Relaxed structures: Mo3Ni on amorphous Al2O3

The learned potential PET-MAD made the oxide and the electrode by melting and quenching. DFT then relaxed the atoms toward forces of 0.1 eV/Å.

A periodic stack of oxide and electrode (Al58Mo63Ni21O87), relaxed in r2SCAN:
229
Lattice="10.5 0 0 0 10.5 0 0 0 27.1684" pbc="T T T"
O 7.509 8.322 0.098
Al 9.92 3.181 0.35
O 6.939 5.719 0.615
O 1.813 5.875 0.615
Al 0.162 6.203 0.758
O 1.185 3.028 1.019
O 9.082 1.742 1.099
O 4.406 1.477 1.184
O 6.482 3.163 1.215
O 3.966 4.318 1.252
O 9.826 4.74 1.387
O 2.303 9.401 1.376
O 6.71 0.034 1.49
Al 7.359 1.654 1.539
Al 4.954 10.207 1.479
Al 9.906 0.208 1.566
Al 7.288 8.854 1.805
O 5.495 8.438 1.923
Al 4.862 2.973 1.983
Al 2.748 5.402 1.963
O 0.18 7.499 2.027
O 0.792 0.899 2.35
Al 6.941 5.802 2.388
Al 1.735 8.171 2.483
O 8.965 9.465 2.451
O 3.034 7.033 2.717
O 7.763 7.33 2.737
Al 2.376 0.186 2.82
Al 1.264 2.709 2.787
Al 9.547 4.566 3.14
O 4.128 10.283 3.082
O 7.812 4.509 3.213
Al 4.68 7.506 3.173
O 7.478 1.812 3.284
O 5.403 5.894 3.264
Al 9.39 7.747 3.29
O 2.699 1.89 3.443
O 2.015 4.553 3.353
O 5.304 3.259 3.674
O 10.325 3.134 3.798
O 1.55 9.358 3.828
O 9.848 6.036 3.973
Al 7.067 3.305 4.307
Al 7.936 0.851 4.695
Al 4.855 4.706 4.699
O 4.77 8.362 4.711
Al 4.944 10.117 4.654
O 9.676 0.519 4.928
O 9.88 8.196 4.999
O 6.578 10.399 5.011
Al 2.308 5.032 5.122
Al 0.32 9.679 5.129
Al 2.998 2.057 5.169
O 3.763 6.062 5.304
Al 10.019 2.277 5.442
O 8.194 2.496 5.495
O 3.462 3.698 5.466
O 6.399 4.575 5.535
O 3.749 0.516 5.668
Al 10.09 6.502 5.663
O 1.326 2.021 5.753
O 1.094 5.738 6.139
Al 4.45 7.441 6.179
O 8.772 5.865 6.637
O 1.182 9.836 6.618
Al 7.002 5.626 6.832
O 5.901 6.998 7.009
Al 2.891 10.186 7.039
O 3.529 8.53 7.175
Mo 1.101 2.35 7.755
Mo 9.686 3.982 8.076
Mo 0.447 10.46 8.532
Mo 1.181 5.119 8.616
Mo 8.848 6.474 8.825
Mo 8.904 1.342 8.892
Ni 6.67 10.406 8.872
Ni 2.855 0.867 9.065
Ni 0.59 7.75 9.149
Ni 3.04 3.354 9.155
Mo 6.399 4.468 9.174
Mo 5.926 7.57 9.266
Mo 3.219 8.565 9.283
Mo 8.746 9.018 9.266
Mo 5.292 2.172 9.555
Mo 0.73 2.511 10.267
Mo 8.347 3.481 10.444
Mo 4.352 5.16 10.61
Mo 10.212 5.453 10.636
Mo 4.693 10.295 10.567
Mo 7.25 6.315 10.882
Ni 1.937 6.977 10.945
Mo 1.658 9.91 10.88
Ni 7.06 1.147 10.968
Mo 7.17 9.141 11.117
Mo 9.591 0.646 11.207
Mo 3.442 2.063 11.343
Mo 9.879 7.986 11.307
Mo 4.429 7.697 11.406
Mo 1.995 4.364 11.498
Mo 6.059 3.621 11.796
Mo 10.314 3.279 12.535
Ni 5.479 1.244 12.778
Mo 1.6 1.457 13.044
Mo 8.307 4.993 13
Mo 7.849 2.305 13.067
Ni 10.254 9.759 13.102
Mo 3.557 10.134 13.084
Ni 0.278 5.995 13.225
Mo 2.981 6.064 13.199
Mo 5.862 6.194 13.216
Mo 1.692 8.328 13.162
Ni 5.975 8.97 13.183
Ni 7.915 10.389 13.15
Mo 4.018 3.796 13.354
Mo 8.425 7.708 13.49
Ni 1.618 4.156 14.163
Ni 4.124 8.01 14.258
Ni 9.777 1.32 14.354
Mo 3.651 1.656 14.841
Mo 6.091 3.334 14.797
Mo 9.587 3.828 14.943
Mo 6.059 0.233 14.965
Mo 1.322 10.317 15.051
Ni 7.396 5.5 15.351
Mo 1.762 6.977 15.383
Mo 8.94 9.564 15.351
Mo 6.674 7.923 15.505
Mo 4.691 5.898 15.582
Ni 1.219 2.35 15.669
Mo 9.56 6.736 15.737
Mo 7.767 1.863 15.996
Mo 3.644 9.58 16.231
Mo 3.358 3.853 16.298
Ni 0.852 4.672 16.424
Mo 10.12 1.08 17.074
Mo 0.906 8.935 17.052
Mo 5.13 1.64 17.211
Mo 6.077 4.397 17.26
Mo 6.449 9.765 17.294
Mo 8.781 3.954 17.404
Mo 2.558 1.074 17.483
Mo 2.885 6.74 17.595
Ni 5.201 7.545 17.596
Mo 7.567 6.716 17.657
Mo 8.904 8.943 17.733
Mo 0.045 6.264 18.022
Ni 7.876 1.082 18.252
Ni 2.189 4.34 18.378
Mo 0.27 2.942 18.517
Mo 3.177 9.025 18.708
Mo 4.419 3.349 18.817
Ni 0.627 10.496 19.164
Mo 0.841 8.012 19.431
Al 7.311 3.147 19.518
Al 5.753 8.423 19.798
Al 2.845 5.828 20.161
O 2.94 4.005 20.428
O 6.032 4.029 20.405
O 6.81 6.986 20.483
O 4.13 8.78 20.496
O 0.313 2.798 20.625
O 7.019 9.506 20.564
O 8.039 1.928 20.659
O 9.823 8.098 20.982
O 4.274 6.255 21.129
Al 8.072 8.125 21.093
O 0.432 0.334 21.242
Al 5.894 5.591 21.164
O 1.793 6.926 21.161
Al 7.056 0.601 21.397
Al 1.898 3.001 21.401
Al 9.648 1.58 21.57
O 9.809 5.446 21.712
Al 0.185 6.885 21.927
Al 3.68 7.821 22.042
O 5.595 1.135 22.12
O 2.641 1.595 22.308
O 8.529 0.257 22.396
Al 1.606 0.119 22.482
O 2.44 9.057 22.738
O 1.68 4.186 22.792
Al 10.373 4.322 22.844
O 5.233 8.432 22.822
O 7.858 8.026 22.851
Al 4.286 1.738 23.042
O 6.22 5.56 22.968
O 9.867 2.652 23.052
O 4.401 3.54 23.422
O 3.382 6.668 23.529
Al 3.081 4.873 23.63
O 0.332 7.209 23.688
Al 6.453 7.231 23.69
Al 8.374 9.561 23.662
Al 6.041 4.086 24.005
O 7.325 2.885 24.098
Al 1.399 8.568 24.132
O 0.785 10.295 24.119
Al 5.223 9.574 24.205
O 9.675 4.834 24.404
O 6.864 10.163 24.381
O 4.35 0.643 24.507
Al 9.155 3.046 24.75
Al 9.358 6.586 24.806
O 9.242 8.709 24.899
Al 7.219 1.295 24.961
O 8.956 1.141 25.094
O 7.501 6.602 25.096
O 5.366 7.971 25.146
Al 3.663 6.96 25.35
O 2.984 5.184 25.353
Al 0.079 0.594 25.621
O 2.419 8.332 25.605
O 5.728 4.324 25.754
O 0.288 2.541 25.91
O 3.515 2.777 26.254
O 1.799 0.612 26.424
Al 4.588 1.298 26.418
O 6.296 1.593 26.354
O 8.555 3.614 26.436
O 9.882 6.931 26.543
Al 4.096 4.595 26.592
Al 6.365 7.025 26.557
Al 9.11 8.562 26.605
Al 1.894 2.361 26.712
O 4.608 6.411 26.784
Al 2.643 9.622 26.838
O 4.344 10.026 26.915
Al 6.987 4.119 26.987
O 10.052 9.986 27.086

A periodic stack of oxide and electrode (Al58Mo63Ni21O87), relaxed in r2SCAN:
229
Lattice="10.5 0 0 0 10.5 0 0 0 27.5291" pbc="T T T"
Al 2.85 6.182 0.23
O 6.191 3.904 0.309
O 9.016 4.828 0.338
Al 0.25 0.785 0.481
Al 5.735 2.2 0.548
O 2.735 4.465 0.52
O 6.468 6.39 0.456
O 3.955 1.751 0.717
O 1.66 10.148 0.88
Al 3.492 10.498 0.854
O 1.002 6.421 1.027
Al 2.637 2.893 1.067
Al 1.095 8.241 1.075
Al 5.641 7.904 1.192
Al 7.45 5.122 1.257
O 9.721 8.58 1.303
Al 10.126 5.551 1.532
O 4.041 6.94 1.528
O 4.897 9.721 1.642
O 10.09 1.46 1.972
O 6.218 1.731 2.167
O 8.71 6.389 2.297
O 8.011 10.073 2.631
O 6.599 7.955 2.666
O 1.893 8.155 2.713
Al 8.444 8.288 2.723
Al 6.245 10.493 2.698
O 2.215 2.638 2.77
O 0.147 4.432 2.775
Al 0.439 2.701 2.939
O 7.348 4.436 2.865
Al 3.215 6.89 3.129
Al 9.15 0.752 3.467
Al 6.585 3 3.549
O 2.62 5.322 3.718
O 4.851 3.275 4.036
Al 8.083 5.801 3.989
O 7.815 1.821 4.107
Al 1.002 8.692 4.116
Al 3.02 3.511 4.227
O 10.175 9.834 4.222
O 10.338 1.909 4.344
O 5.756 9.936 4.276
Al 0.769 5.266 4.376
O 4.195 7.694 4.428
O 8.472 7.683 4.416
Al 6.038 7.98 4.413
O 6.43 6.2 4.739
O 0.904 7.061 4.881
O 9.478 5.22 4.968
O 2.143 9.572 5.122
O 1.408 3.79 5.215
O 3.372 2.071 5.54
O 6.925 3.675 5.535
Al 5.06 2.765 5.815
Al 3.431 8.531 5.783
Al 7.897 2.102 5.932
Al 0.347 2.527 5.903
Al 5.896 10.235 6.041
Al 2.691 0.558 6.059
O 6.666 8.613 6.101
Al 10.134 10.254 6.071
O 8.619 0.496 6.224
Al 8.29 7.896 6.201
O 6.154 1.446 6.331
Al 6.274 5.249 6.253
O 0.977 0.934 6.503
O 4.141 10.006 6.479
O 9.344 3.12 6.599
O 4.739 4.28 6.64
Al 0.828 7.257 6.689
O 9.994 8.537 6.684
Al 9.242 4.928 6.812
O 7.94 6.244 6.876
O 2.553 7.575 6.948
O 0.221 5.782 7.338
Mo 3.927 6.951 8.419
Mo 4.968 4.696 8.639
Mo 6.736 6.314 8.877
Ni 6.504 0.322 9.113
Ni 8.602 4.365 9.319
Mo 0.361 5.327 9.452
Mo 5.454 8.477 9.518
Ni 2.743 5.355 9.654
Mo 2.628 2.71 9.771
Ni 7.949 9.015 9.819
Ni 5.242 2.164 9.947
Mo 3.863 10.436 9.981
Mo 10.478 8.841 10.06
Ni 1.289 0.782 10.192
Ni 7.741 2.298 10.228
Ni 10.379 2.873 10.207
Ni 8.806 6.731 10.431
Ni 2.748 7.9 10.388
Mo 6.787 4.572 10.88
Mo 9.395 0.646 11.031
Ni 4.266 3.948 11.014
Mo 4.602 6.366 11.235
Mo 6.433 0.134 11.427
Ni 1.648 4.355 11.376
Mo 0.706 6.875 11.414
Mo 6.755 7.481 11.589
Mo 3.492 1.569 11.848
Mo 9.494 4.694 11.812
Mo 1.533 9.658 12.01
Mo 9.052 8.969 12.177
Mo 4.214 9.194 12.16
Mo 0.961 2.271 12.384
Mo 6.01 2.569 12.533
Mo 8.723 2.57 12.743
Ni 2.79 6.983 12.793
Mo 3.518 4.487 13.16
Mo 6.927 5.139 13.376
Mo 9 6.731 13.44
Ni 7.641 0.506 13.59
Mo 0.9 5.067 13.677
Mo 10.242 0.293 13.768
Mo 6.456 8.709 13.781
Mo 4.883 0.74 14.016
Mo 0.782 8.026 14.042
Mo 2.253 0.473 14.245
Mo 4.989 6.677 14.26
Ni 9.131 4.446 14.537
Ni 0.281 2.67 14.742
Ni 2.755 2.877 14.697
Mo 3.352 8.664 14.664
Mo 7.056 2.856 15.048
Ni 2.59 6.198 15.064
Mo 8.666 8.917 15.065
Mo 4.865 4.299 15.363
Ni 8.962 1.16 15.628
Mo 6.615 0.011 15.915
Mo 7.479 5.947 15.884
Mo 10.283 6.541 16.124
Mo 0.554 9.442 16.162
Mo 4.664 1.905 16.418
Mo 1.305 4.492 16.47
Mo 5.557 8.083 16.555
Mo 1.455 1.6 16.681
Mo 9.297 3.337 16.849
Mo 3.604 10.091 16.756
Mo 2.187 7.734 17.036
Mo 4.184 5.913 17.296
Ni 7.171 1.893 17.47
Mo 8.385 8.319 17.534
Mo 3.455 3.577 17.838
Mo 9.237 0.339 17.922
Mo 6.516 4.389 17.896
Mo 9.475 5.531 18.263
Mo 6.128 10.066 18.401
Mo 1.401 10.226 18.535
Mo 0.618 2.859 18.636
Mo 6.514 6.98 18.599
Mo 0.105 7.94 18.716
Ni 3.962 8.524 18.718
Mo 1.579 5.49 18.829
Mo 3.599 0.953 18.911
Mo 5.51 2.475 19.274
Mo 8.559 3.064 19.322
Mo 7.519 0.862 19.966
Al 10.301 0.818 20.329
O 3.485 8.492 20.592
O 6.532 7.316 20.656
O 0.469 9.485 20.712
O 10.368 2.614 20.762
Al 6.08 4.987 20.81
O 2.042 5.243 20.846
O 5.624 3.252 21.149
Al 4.879 7.685 21.246
Al 0.557 6.234 21.287
Al 2.064 9.073 21.401
O 9.035 0.313 21.546
O 4.613 5.872 21.464
O 9.55 7.272 21.565
Al 7.815 7.066 21.835
Al 9.535 9.087 21.958
Al 3.296 4.758 22.085
O 6.763 0.818 22.232
O 1.605 7.518 22.169
Al 0.528 3.164 22.288
O 7.212 5.49 22.371
O 2.272 3.22 22.532
O 5.193 8.947 22.479
Al 5.746 2.314 22.673
O 0.11 4.904 22.652
O 7.881 8.613 22.703
O 2.352 10.212 22.775
Al 8.446 1.417 23.028
O 10.263 1.82 23.284
O 4.577 3.753 23.306
Al 6.709 9.798 23.295
O 4.43 1.223 23.411
O 7.365 2.918 23.407
O 10.336 9.477 23.474
Al 4.082 9.896 23.519
O 3.052 5.704 23.685
Al 3.262 2.48 23.836
Al 2.241 7.222 23.752
Al 0.966 0.36 23.889
Al 7.31 4.609 23.92
Al 10.459 5.406 24.319
O 8.011 0.373 24.445
O 3.216 8.492 24.486
O 0.685 6.989 24.619
O 1.892 1.635 24.728
O 5.605 9.767 24.711
Al 4.195 4.87 24.785
O 8.771 5.143 24.829
Al 10.351 8.56 24.982
O 6.027 4.973 25.131
O 3.3 3.46 25.417
O 1.07 9.781 25.533
O 0.497 4.254 25.616
Al 1.694 2.958 25.921
O 9.116 8.131 26.047
Al 2.6 9.063 26.029
Al 8.099 1.101 26.053
O 8.696 2.646 26.15
Al 9.3 4.175 26.262
O 4.078 5.91 26.377
Al 5.699 9.996 26.413
O 3.936 9.97 26.745
O 6.42 1.09 26.827
Al 5.666 5.314 26.845
O 9.241 0.191 27.152
O 2.242 7.854 27.205
Al 8.622 9.006 27.414
O 1.294 2.201 27.501
O 6.753 8.951 27.463

A periodic stack of oxide and electrode (Al58Mo63Ni21O87), relaxed in r2SCAN:
229
Lattice="10.5 0 0 0 10.5 0 0 0 27.1434" pbc="T T T"
O 3.995 4.81 0.099
O 4.645 1.848 0.224
O 6.86 3.429 0.329
O 10.238 6.865 0.37
O 5.974 9.823 0.463
Al 5.164 3.536 0.555
Al 5.885 8.108 0.595
O 0.383 1.108 0.878
O 7.612 7.674 1.045
Al 0.597 2.887 1.052
Al 2.471 4.769 1.068
Al 5.712 0.762 1.302
O 4.31 7.792 1.309
O 0.567 8.955 1.551
Al 7.874 2.993 1.658
O 2.25 3.108 1.738
O 9.617 3.344 1.894
O 7.329 1.28 2.074
O 1.7 5.977 2.105
Al 0.345 7.231 2.164
Al 0.713 0.023 2.32
O 4.823 3.577 2.317
O 4.672 0.9 2.746
Al 3.453 2.315 2.795
O 9.306 6.331 2.821
O 6.033 6.418 2.76
O 7.55 4.17 2.923
Al 4.422 7.231 2.936
Al 7.695 7.18 2.865
O 2.232 0.548 3.013
Al 5.889 4.684 3.205
O 9.783 0.137 3.342
Al 8.01 0.163 3.307
Al 9.368 4.564 3.445
O 7.517 8.947 3.452
Al 3.675 10.301 3.734
O 3.639 5.926 3.83
O 0.631 4.339 3.99
Al 1.804 5.769 3.976
O 0.925 7.385 4.046
O 4.238 8.635 4.037
O 3.123 2.927 4.425
O 5.713 4.672 4.928
O 7.56 6.836 4.88
O 7.979 0.632 5.056
Al 9.891 0.265 5.156
O 8.673 4.294 5.184
Al 7.566 8.552 5.244
O 10.373 1.974 5.272
Al 1.354 3.143 5.277
O 3.781 0.426 5.365
Al 4.112 5.309 5.627
Al 7.248 5.279 5.648
Al 0.355 8.169 5.554
O 0.952 9.912 5.553
O 2.272 5.251 5.705
O 9.233 8.989 5.69
Al 4.012 2.174 5.852
Al 4.576 8.43 5.859
O 6.166 9.184 6.088
Al 9.39 3.088 6.291
O 5.757 2.034 6.373
O 4.753 6.768 6.393
Al 2.327 0.073 6.518
O 2.285 1.975 6.515
O 3.039 8.853 6.617
Al 7.148 0.915 6.663
O 0.144 6.829 6.7
O 0.408 3.847 6.757
O 4.164 3.897 6.904
Al 1.148 5.382 7.096
O 8.296 2.176 7.341
O 6.931 4.786 7.296
Al 5.804 3.402 7.621
Ni 8.855 9.196 7.768
Ni 6.406 9.572 8.159
Ni 4.814 7.058 8.426
Mo 2.593 2.78 8.456
Ni 2.018 6.875 8.597
Mo 3.272 9.034 8.613
Mo 9.828 6.814 8.722
Ni 1.678 0.411 9.035
Mo 4.568 0.685 9.237
Mo 3.875 4.881 9.247
Mo 7.395 5.571 9.19
Mo 9.605 0.18 9.438
Mo 7.968 2.429 9.524
Ni 0.424 2.481 9.809
Mo 7.949 8.208 9.821
Mo 0.555 8.649 9.888
Mo 1.494 4.922 10.125
Mo 5.413 2.977 10.22
Ni 5.155 8.803 10.182
Mo 9.3 4.526 10.462
Mo 7.043 0.343 10.623
Mo 2.944 7.223 10.742
Mo 2.958 1.953 10.762
Mo 5.692 6.366 10.84
Ni 2.825 9.788 10.884
Ni 10.408 6.776 11.385
Mo 0.702 0.474 11.514
Ni 4.742 0.215 11.802
Mo 9.088 1.831 11.904
Mo 7.1 4.24 11.963
Mo 9.181 9.129 11.998
Mo 1.359 3.303 12.104
Ni 8.138 6.573 12.09
Mo 3.997 4.699 12.181
Mo 6.571 8.671 12.302
Ni 1.284 8.554 12.469
Mo 4.038 8.217 12.733
Mo 6.097 1.988 12.832
Mo 1.925 6.118 12.896
Mo 9.946 4.498 12.982
Ni 3.632 2.299 13.166
Mo 2.423 0.116 13.443
Ni 5.942 6.313 13.353
Mo 7.495 0.054 13.79
Mo 10.276 7.094 14.108
Mo 10.168 10.078 14.139
Ni 4.788 0.107 14.192
Mo 0.794 2.039 14.246
Mo 8.2 2.611 14.248
Mo 8.004 5.216 14.402
Mo 5.441 3.808 14.527
Mo 7.963 7.824 14.571
Mo 2.325 4.122 14.692
Mo 3.824 6.255 14.707
Mo 5.506 8.404 15.029
Mo 2.27 8.51 15.067
Mo 3.613 1.933 15.601
Mo 10.259 4.239 15.699
Mo 6.035 5.767 16.036
Mo 6.214 1.07 16.181
Mo 9.351 1.311 16.198
Mo 1.553 0.28 16.318
Mo 10.233 8.659 16.449
Mo 1.491 6.471 16.539
Mo 7.874 9.706 16.552
Mo 7.566 3.536 16.667
Mo 4.238 9.694 16.746
Ni 1.337 2.706 16.874
Mo 3.216 4.567 17.038
Mo 8.868 6.225 16.979
Ni 5.114 3.19 17.175
Mo 3.92 7.241 17.557
Mo 6.574 7.595 17.644
Ni 1.986 8.866 17.796
Mo 3.459 1.185 17.899
Mo 10.305 0.089 18.185
Mo 9.456 3.272 18.304
Ni 5.616 5.167 18.346
Ni 7.949 1.06 18.36
Mo 0.858 4.756 18.382
Ni 6.028 10.075 18.433
Mo 0.058 7.38 18.689
Al 6.333 2.684 19.042
Mo 8.409 8.38 19.009
Mo 7.947 5.205 19.053
O 9.504 1.617 19.56
O 3.825 7.296 20.021
O 1.904 4.693 20.321
O 5.689 9.653 20.353
Al 2.501 6.325 20.591
O 1.086 7.409 20.618
O 5.836 2.077 20.651
Al 4.368 8.693 20.951
O 1.135 1.931 21.087
Al 9.067 6.569 21.091
O 2.877 9.812 21.133
Al 6.408 0.488 21.214
O 8.335 8.189 21.224
Al 9.918 1.377 21.285
O 7.831 5.341 21.277
Al 1.308 8.978 21.316
O 10.467 10.111 21.354
Al 1.987 3.418 21.496
O 8.131 0.57 21.647
O 3.475 2.406 21.563
Al 2.498 0.931 21.735
Al 5.104 3.015 22.019
O 5.101 4.797 22.045
Al 8.915 9.559 22.055
O 2.668 6.193 22.409
O 9.973 6.354 22.632
Al 6.907 4.84 22.671
O 4.644 8.081 22.651
O 5.586 0.229 22.806
O 6.857 3.008 22.755
O 9.885 2.124 23.03
Al 4.455 6.215 23.023
O 1.222 8.471 23.042
Al 1.155 6.723 23.188
O 1.792 0.555 23.328
O 1.808 3.502 23.314
Al 8.313 2.617 23.672
O 6.282 6.205 23.676
O 9.302 9.589 23.764
O 4.69 2.762 23.867
O 8.434 4.389 24.028
Al 1.047 1.981 24.148
Al 4.96 9.272 24.067
Al 0.613 9.8 24.115
Al 5.735 1.367 24.162
Al 9.364 5.83 24.237
Al 3.257 3.637 24.408
O 3.828 5.344 24.601
O 7.501 1.267 24.68
O 6.709 8.95 24.687
O 0.565 5.971 24.767
Al 6.797 7.191 24.991
Al 8.134 10.072 25.034
O 4.628 0.309 25.068
O 3.914 8.196 25.193
O 0.218 0.821 25.25
O 2.515 2.368 25.447
O 8.5 6.933 25.388
O 0.935 8.881 25.629
Al 4.073 6.332 26.1
Al 3.499 1.053 26.213
Al 2.573 8.605 26.274
O 5.775 6.874 26.383
Al 0.852 6.022 26.493
O 9.043 9.572 26.511
O 2.42 6.816 26.679
Al 0.401 10.29 26.737
O 2.502 10.279 26.885
Al 8.899 7.84 26.98
O 1.04 4.364 27.131

A periodic stack of oxide and electrode (Al58Mo63Ni21O87), relaxed in r2SCAN:
229
Lattice="10.5 0 0 0 10.5 0 0 0 27.8885" pbc="T T T"
O 7.967 9.566 0.051
Al 3.667 1.301 0.196
Al 9.206 5.327 0.315
O 5.629 7.614 0.343
O 4.603 2.796 0.415
Al 1.973 5.589 0.419
O 5.011 0.014 0.508
O 7.284 1.686 0.525
Al 4.375 8.87 0.638
O 8.656 3.668 0.655
Al 6.746 0.063 0.819
Al 9.731 9.621 0.793
O 8.142 6.507 0.855
Al 6.284 3.183 1.009
O 0.305 5.181 0.988
O 9.815 0.881 1.135
O 1.088 9.539 1.119
O 2.197 7.156 1.3
Al 1.179 0.773 1.506
Al 6.577 6.534 1.484
O 5.72 4.948 1.58
Al 8.764 2.243 1.704
O 2.478 4.551 1.945
O 2.86 1.338 2.018
O 9.346 8.817 2.294
Al 4.135 4.897 2.405
O 3.906 9.03 2.352
Al 0.778 4.348 2.512
O 6.692 9.891 2.52
O 7.195 2.64 2.741
O 10.313 2.843 2.655
Al 2.783 7.719 2.837
O 6.793 7.257 3.124
O 4.088 6.504 3.181
Al 7.863 8.716 3.264
O 0.634 0.341 3.403
Al 3.475 2.152 3.448
Al 5.098 9.89 3.446
Al 0.039 9.177 3.578
O 4.441 3.699 3.662
O 4.898 1.118 3.854
O 1.483 8.178 3.958
Al 0.443 1.941 4.085
O 0.608 5.045 4.088
Al 6.542 1.924 4.26
O 2.006 2.765 4.282
Al 5.385 7.113 4.269
O 9.04 8.794 4.634
O 5.166 8.74 4.716
O 7.514 0.669 4.92
Al 4.952 4.182 5.337
Al 2.013 4.427 5.379
O 5.708 5.798 5.4
O 9.961 1.98 5.477
O 8.417 5.091 5.529
Al 10.073 5.373 5.496
O 2.554 6.11 5.53
O 6.214 3.005 5.703
Al 1.611 7.537 5.714
O 10.406 7.029 6.026
Al 8.726 0.872 6.102
O 3.495 3.699 6.155
Al 7.207 5.869 6.438
Al 9.182 8.291 6.367
O 0.579 4.233 6.479
O 1.623 8.952 6.712
O 7.693 7.502 6.941
O 9.544 9.977 6.908
Al 10.289 2.797 7.211
O 8.429 2.173 7.351
O 0.92 1.431 7.471
Al 6.796 3.01 7.484
Al 0.79 10.172 7.652
O 6.738 4.835 7.796
Mo 3.518 3.125 8.113
Ni 1.079 7.961 8.742
Mo 7.247 7.989 8.999
Ni 4.955 8.79 8.982
Mo 1.858 4.571 9.179
Mo 4.788 5.069 9.156
Ni 9.631 6.64 9.327
Ni 6.734 0.057 9.471
Mo 1.446 1.841 9.485
Ni 5.819 2.514 9.512
Mo 4.177 0.669 9.569
Mo 8.612 1.698 9.612
Ni 9.956 3.873 9.66
Mo 3.292 7.246 9.66
Mo 7.549 5.31 9.863
Mo 9.428 9.492 9.859
Mo 2.123 9.844 10.211
Ni 3.502 3.063 10.555
Mo 0.755 7.213 11.035
Mo 5.56 6.897 11.053
Mo 8.276 7.793 11.294
Mo 5.392 9.533 11.279
Mo 7.933 3.289 11.369
Mo 10.442 1.524 11.526
Mo 5.46 4.3 11.543
Ni 9.544 5.442 11.459
Mo 2.962 5.551 11.493
Mo 1.219 3.681 11.706
Mo 8.049 0.177 11.801
Mo 5.462 1.611 11.882
Mo 2.884 0.773 12.133
Mo 0.391 9.401 12.441
Mo 3.369 8.352 12.49
Ni 3.467 3.273 12.922
Mo 7.413 5.596 13.065
Ni 9.535 7.143 13.342
Mo 1.45 6.894 13.494
Mo 6.24 7.873 13.508
Mo 8.062 2.227 13.637
Mo 9.995 4.2 13.591
Mo 4.322 5.881 13.635
Ni 1.477 2.034 13.898
Mo 5.453 10.461 13.885
Mo 8.274 9.415 14.042
Mo 5.786 3.576 14.153
Mo 10.021 0.667 14.265
Mo 2.434 9.801 14.457
Mo 1.962 4.305 14.647
Mo 3.919 1.799 14.841
Ni 4.405 8.411 15.186
Ni 8.088 7.031 15.264
Mo 10.237 5.945 15.545
Mo 0.043 8.597 15.475
Mo 7.098 1.242 15.65
Mo 7.965 4.279 15.674
Mo 5.76 6.099 15.658
Mo 2.543 6.873 15.7
Mo 10.291 2.863 15.972
Mo 6.729 8.918 16.219
Mo 1.343 0.626 16.358
Mo 3.805 4.639 16.466
Mo 4.466 0.171 16.713
Mo 9.128 0.065 16.943
Mo 5.727 3.064 16.982
Mo 2.597 8.945 17.348
Mo 2.866 2.345 17.425
Mo 1.3 4.66 17.368
Ni 9.072 7.901 17.431
Ni 0.818 7.135 17.535
Mo 7.236 6.328 17.698
Mo 5.046 7.769 17.746
Mo 8.161 2.798 17.994
Mo 9.429 5.01 17.992
Ni 3.065 6.442 18.169
Mo 6.659 0.681 18.261
Mo 0.128 1.976 18.386
Ni 5.267 5.098 18.392
Mo 0.332 9.461 18.585
Ni 7.246 8.832 18.7
Mo 2.452 0.369 19.095
Mo 4.696 2.179 19.057
Ni 3.088 4.316 19.123
Ni 4.796 9.836 19.051
Ni 8.763 0.462 19.377
Al 9.106 7.434 19.879
O 9.492 5.735 20.079
Al 10.204 4.154 20.365
O 0.087 8.392 20.441
O 1.521 4.615 20.52
O 0.361 2.466 20.821
O 3.967 3.401 20.853
Al 2.176 2.762 21.105
O 2.478 0.956 21.177
O 8.851 0.358 21.261
O 6.451 5.512 21.437
O 8.207 7.872 21.498
Al 9.44 1.909 21.723
O 8.77 3.569 21.651
Al 4.938 4.617 21.694
Al 1.031 8.253 21.905
Al 2.181 5.303 21.982
O 2.685 8.845 22.175
Al 8.798 9.398 22.183
O 3.814 5.965 22.261
Al 6.959 6.965 22.338
Al 7.46 4.396 22.446
Al 3.253 0.186 22.551
O 1.148 6.58 22.633
O 2.056 3.669 22.704
O 5.941 3.527 22.917
O 5.69 7.939 23.049
O 10.416 9.153 22.982
Al 3.885 7.745 23.082
O 3.633 1.764 23.434
O 9.492 1.674 23.484
O 7.778 5.815 23.543
O 7.661 9.787 23.474
O 4.241 9.839 23.768
Al 5.217 2.289 24.084
Al 5.991 9.576 24.071
Al 2.708 3.29 24.317
O 10.078 4.636 24.299
Al 0.797 5.925 24.3
O 6.424 1.073 24.531
Al 8.239 0.789 24.561
Al 10.139 2.896 24.645
O 2.296 5.096 24.736
Al 0.082 9.043 24.748
O 10.178 7.227 24.847
O 3.236 7.66 24.756
Al 8.756 6.045 25.04
O 1.306 2.379 25.103
O 4.306 3.333 25.236
O 1.547 9.878 25.298
O 9.178 9.94 25.435
Al 3.608 9.387 25.572
O 8.785 2.295 25.694
O 5.502 8.934 25.712
Al 3.142 6.199 25.897
O 7.682 7.344 25.91
O 4.985 5.974 26.008
Al 1.875 0.969 26.064
O 3.605 0.663 26.236
Al 5.953 7.363 26.409
O 8.882 4.997 26.478
Al 8.611 8.681 26.584
Al 4.752 4.158 26.776
O 1.618 6.673 26.824
Al 8.098 3.388 26.861
O 6.462 3.85 27.106
O 3.247 4.916 27.309
O 10.196 8.462 27.339
O 3.168 8.756 27.269
O 1.779 1.38 27.764
Al 1.497 8.204 27.818
